Relaxed structures: Cmcm ZrGe2(010) on Fm-3m Co(100)

2 cells of ZrGe2(010) on 5 of Co(100), with [10-1] along [01-3]; the film is strained by +4.1% and +2.8% in the plane and −2.3% along its normal. The learned potential PET-MAD placed the film on the substrate, for up to three pairs of terminations. DFT then relaxed up to 6 Å on each side of the interface, with the rest of the substrate held and the rest of the film rigid, and the same atoms of each slab alone.

The interface (35 Co, 16 Ge and 8 Zr atoms), relaxed in r2SCAN+rVV10:
59
Lattice="2.4765 4.953 0 -4.953 2.4765 0 0 0 38.4" pbc="T T F"
Co 0 0 6.848
Co -2.477 2.477 6.848
Co 0 2.477 6.848
Co -2.477 4.953 6.848
Co 0 4.953 6.848
Co -1.238 1.238 8.599
Co -3.715 3.715 8.599
Co -1.238 3.715 8.599
Co 1.238 3.715 8.599
Co -1.238 6.191 8.599
Co 0 0 10.35
Co -2.477 2.477 10.35
Co 0 2.477 10.35
Co -2.477 4.953 10.35
Co 0 4.953 10.35
Co -1.238 1.238 12.101
Co -3.715 3.715 12.101
Co -1.238 3.715 12.101
Co 1.238 3.715 12.101
Co -1.238 6.191 12.101
Co -4.945 2.477 13.847
Co -2.482 2.476 13.846
Co 0.001 2.483 13.847
Co 0.002 4.947 13.847
Co -2.475 4.953 13.837
Co -1.235 1.239 15.575
Co -3.687 3.729 15.599
Co -1.248 3.741 15.598
Co 1.254 3.688 15.6
Co -1.261 6.179 15.599
Co 0.012 0.032 17.244
Co -2.48 2.447 17.243
Co -0.028 2.486 17.247
Co 0.034 4.945 17.241
Co -2.471 4.952 17.43
Ge -1.378 3.366 19.116
Ge -4.059 3.852 19.107
Ge 1.381 4.059 19.103
Ge -0.885 6.051 19.104
Zr -3.678 2.479 21.476
Zr 0.025 3.712 21.489
Ge -1.208 1.234 21.99
Ge -2.446 4.957 22.036
Ge -1.828 3.096 23.832
Ge 1.886 4.335 23.832
Zr 0.648 1.858 24.509
Zr -0.591 5.572 24.509
Ge -1.21 1.238 26.676
Ge -3.69 2.474 26.671
Ge 0.024 3.712 26.671
Ge -2.448 4.953 26.676
Zr -1.832 3.097 28.802
Zr 1.883 4.335 28.802
Ge 0.646 1.857 29.551
Ge -0.592 5.572 29.551
Zr -1.211 1.238 31.555
Ge -3.686 2.478 31.63
Ge 0.029 3.717 31.63
Zr -2.449 4.953 31.555

The strained slab of Cmcm ZrGe2(010) alone (16 Ge and 8 Zr atoms), relaxed in r2SCAN+rVV10:
24
Lattice="2.4765 4.953 0 -4.953 2.4765 0 0 0 25.6" pbc="T T F"
Ge 0.597 2.018 6.623
Ge -1.648 3.154 6.597
Ge 1.708 4.275 6.598
Ge -0.536 5.411 6.623
Zr -3.684 2.475 8.654
Zr 0.031 3.714 8.997
Ge -1.208 1.238 9.254
Ge -2.446 4.952 9.253
Ge -1.826 3.095 11.156
Ge 1.888 4.333 11.156
Zr 0.65 1.857 11.832
Zr -0.589 5.572 11.832
Ge -1.208 1.237 13.999
Ge -3.688 2.473 13.994
Ge 0.026 3.711 13.994
Ge -2.446 4.952 13.999
Zr -1.83 3.096 16.125
Zr 1.885 4.334 16.125
Ge 0.648 1.856 16.874
Ge -0.59 5.571 16.874
Zr -1.209 1.238 18.879
Zr -2.447 4.952 18.879
Ge -3.684 2.477 18.953
Ge 0.031 3.716 18.953

The interface (35 Co, 16 Ge and 8 Zr atoms), relaxed in r2SCAN+rVV10:
59
Lattice="2.4765 4.953 0 -4.953 2.4765 0 0 0 38.4" pbc="T T F"
Co 0 0 6.708
Co -2.477 2.477 6.708
Co 0 2.477 6.708
Co -2.477 4.953 6.708
Co 0 4.953 6.708
Co -1.238 1.238 8.459
Co -3.715 3.715 8.459
Co -1.238 3.715 8.459
Co 1.238 3.715 8.459
Co -1.238 6.191 8.459
Co 0 0 10.21
Co -2.477 2.477 10.21
Co 0 2.477 10.21
Co -2.477 4.953 10.21
Co 0 4.953 10.21
Co -1.238 1.238 11.961
Co -3.715 3.715 11.961
Co -1.238 3.715 11.961
Co 1.238 3.715 11.961
Co -1.238 6.191 11.961
Co 0 0 13.686
Co -2.474 2.473 13.701
Co 0.006 2.481 13.699
Co -2.482 4.95 13.699
Co -0.002 4.957 13.702
Co -1.199 1.222 15.424
Co -3.727 3.7 15.427
Co -1.238 3.715 15.437
Co 1.252 3.731 15.426
Co -1.276 6.209 15.423
Co -2.404 2.409 17.082
Co 0.034 2.513 17.14
Co -2.509 4.919 17.139
Co -0.071 5.021 17.081
Co 0.001 0.002 17.244
Ge -3.242 3.361 18.981
Ge 0.769 4.077 18.981
Zr -0.796 1.767 19.64
Zr -1.676 5.672 19.64
Ge 0.003 0.006 21.812
Ge -2.474 1.244 21.849
Ge -1.235 3.72 21.781
Ge -3.711 4.958 21.798
Zr -3.093 3.101 23.976
Zr 0.622 4.339 23.976
Ge -0.617 1.861 24.649
Ge -1.855 5.576 24.649
Ge -4.948 2.482 26.363
Ge -1.233 3.72 26.363
Zr -2.472 1.243 27.04
Zr -3.71 4.958 27.04
Ge -0.615 1.865 29.249
Ge -3.09 3.1 29.245
Ge 0.625 4.339 29.245
Ge -1.853 5.58 29.249
Zr -0.002 0.007 31.378
Zr -1.24 3.721 31.378
Ge -2.476 1.246 31.819
Ge 1.239 2.484 31.819

The strained slab of Cmcm ZrGe2(010) alone (16 Ge and 8 Zr atoms), relaxed in r2SCAN+rVV10:
24
Lattice="2.4765 4.953 0 -4.953 2.4765 0 0 0 25.92" pbc="T T F"
Ge -3.091 3.106 6.555
Ge 0.623 4.344 6.555
Zr -0.615 1.867 7.102
Zr -1.853 5.583 7.102
Ge -2.472 1.248 9.248
Ge 1.243 2.486 9.248
Ge 0.004 0.01 9.253
Ge -1.234 3.725 9.253
Zr -3.091 3.106 11.424
Zr 0.624 4.344 11.424
Ge -0.615 1.866 12.097
Ge -1.853 5.58 12.097
Ge -4.946 2.486 13.811
Ge -1.232 3.724 13.811
Zr -2.47 1.248 14.488
Zr -3.708 4.963 14.488
Ge -0.613 1.87 16.697
Ge -3.088 3.105 16.693
Ge 0.626 4.343 16.693
Ge -1.851 5.585 16.697
Zr 0 0.011 18.826
Zr -1.239 3.726 18.826
Ge -2.474 1.25 19.267
Ge 1.24 2.489 19.267

The interface (35 Co, 16 Ge and 8 Zr atoms), relaxed in r2SCAN+rVV10:
59
Lattice="2.4765 4.953 0 -4.953 2.4765 0 0 0 38.4" pbc="T T F"
Co 0 0 6.743
Co -2.477 2.477 6.743
Co 0 2.477 6.743
Co -2.477 4.953 6.743
Co 0 4.953 6.743
Co -1.238 1.238 8.494
Co -3.715 3.715 8.494
Co -1.238 3.715 8.494
Co 1.238 3.715 8.494
Co -1.238 6.191 8.494
Co 0 0 10.245
Co -2.477 2.477 10.245
Co 0 2.477 10.245
Co -2.477 4.953 10.245
Co 0 4.953 10.245
Co -1.238 1.238 11.996
Co -3.715 3.715 11.996
Co -1.238 3.715 11.996
Co 1.238 3.715 11.996
Co -1.238 6.191 11.996
Co 0 0.01 13.734
Co -2.492 2.494 13.742
Co -0.003 2.497 13.734
Co -2.479 4.963 13.737
Co -0.009 4.963 13.74
Co -1.235 1.267 15.398
Co -3.711 3.743 15.498
Co 1.222 3.706 15.483
Co -1.25 3.761 15.503
Co -1.282 6.22 15.495
Co -2.492 2.525 17.138
Co 0.007 5.028 17.118
Co -0.004 2.483 17.185
Co 2.402 4.981 17.155
Co -2.481 4.993 17.398
Ge -1.356 1.431 18.99
Zr -3.743 2.968 19.427
Zr -0.191 3.978 19.439
Ge -2.564 5.428 19.952
Ge 1.665 4.986 21.529
Ge -1.996 3.538 21.624
Zr 0.529 2.425 22.349
Zr -0.845 6.09 22.348
Ge -1.403 1.8 24.496
Ge -3.883 3.036 24.49
Ge -0.168 4.274 24.49
Ge -2.641 5.515 24.496
Zr -2.023 3.658 26.659
Zr 1.692 4.896 26.659
Ge 0.453 2.418 27.331
Ge -0.785 6.133 27.331
Ge -3.885 3.033 29.221
Ge -0.17 4.271 29.221
Zr -1.406 1.794 29.562
Zr -2.645 5.509 29.562
Ge 0.453 2.415 31.834
Ge -2.02 3.661 31.812
Ge 1.695 4.899 31.812
Ge -0.786 6.13 31.834

The strained slab of Cmcm ZrGe2(010) alone (16 Ge and 8 Zr atoms), relaxed in r2SCAN+rVV10:
24
Lattice="2.4765 4.953 0 -4.953 2.4765 0 0 0 25.6" pbc="T T F"
Ge -1.448 1.911 6.15
Zr -3.925 3.148 6.65
Zr -0.21 4.387 6.65
Ge -2.686 5.624 7.011
Ge -2.036 3.678 8.71
Ge 1.619 5.093 8.71
Zr 0.471 2.548 9.515
Zr -0.888 6.223 9.515
Ge -1.446 1.91 11.668
Ge -3.926 3.146 11.662
Ge -0.211 4.384 11.662
Ge -2.684 5.625 11.668
Zr -2.066 3.768 13.83
Zr 1.649 5.007 13.83
Ge 0.41 2.529 14.503
Ge -0.828 6.243 14.503
Ge -3.928 3.143 16.393
Ge -0.213 4.381 16.393
Zr -1.45 1.904 16.734
Zr -2.688 5.619 16.734
Ge 0.409 2.526 19.006
Ge -2.063 3.771 18.983
Ge 1.651 5.01 18.983
Ge -0.829 6.24 19.006
